Relaxed surfaces of YSb (Fm-3m)

Miller indices refer to the conventional cell with roughly a = 6.2 Å. A slab's termination, or an adsorbate's site, needn't be the most stable one. Unless it was free, the lattice is the bulk crystal's, which may come from another functional.

A (100) slab with Sb4 beyond the crystal's formula (Sb7Y3), relaxed in r2SCAN:
10
Lattice="4.3912 0 0 0 4.3912 0 0 0 27.7202" pbc="T T F"
Sb 2.352 2.205 7.63
Sb 0.508 0.006 7.938
Sb 4.128 0.027 10.746
Y 1.924 2.224 10.71
Y 4.366 0.027 13.86
Sb 2.171 2.222 13.86
Sb 4.365 0.264 16.974
Y 2.167 2.468 17.011
Sb 4.38 3.886 19.781
Sb 2.183 2.041 20.09

A (100) slab with Sb4 beyond the crystal's formula (Sb12Y8), relaxed in r2SCAN:
20
Lattice="6.2101 0 0 0 6.2101 0 0 0 27.7202" pbc="T T F"
Sb 6.152 3.218 7.591
Sb 3.218 6.152 7.591
Y 2.986 2.986 7.79
Sb 0.428 0.428 7.924
Y 6.139 2.981 10.715
Y 2.981 6.139 10.715
Sb 6.097 6.097 10.748
Sb 3.025 3.025 10.786
Y 0.004 0.004 13.862
Y 3.07 3.07 13.859
Sb 6.173 3.116 13.86
Sb 3.116 6.173 13.86
Sb 3.035 3.035 16.932
Y 6.149 2.989 17.004
Y 2.989 6.149 17.004
Sb 6.106 6.106 16.978
Sb 0.446 0.446 19.8
Y 3.004 3.004 19.929
Sb 6.168 3.235 20.128
Sb 3.235 6.168 20.128
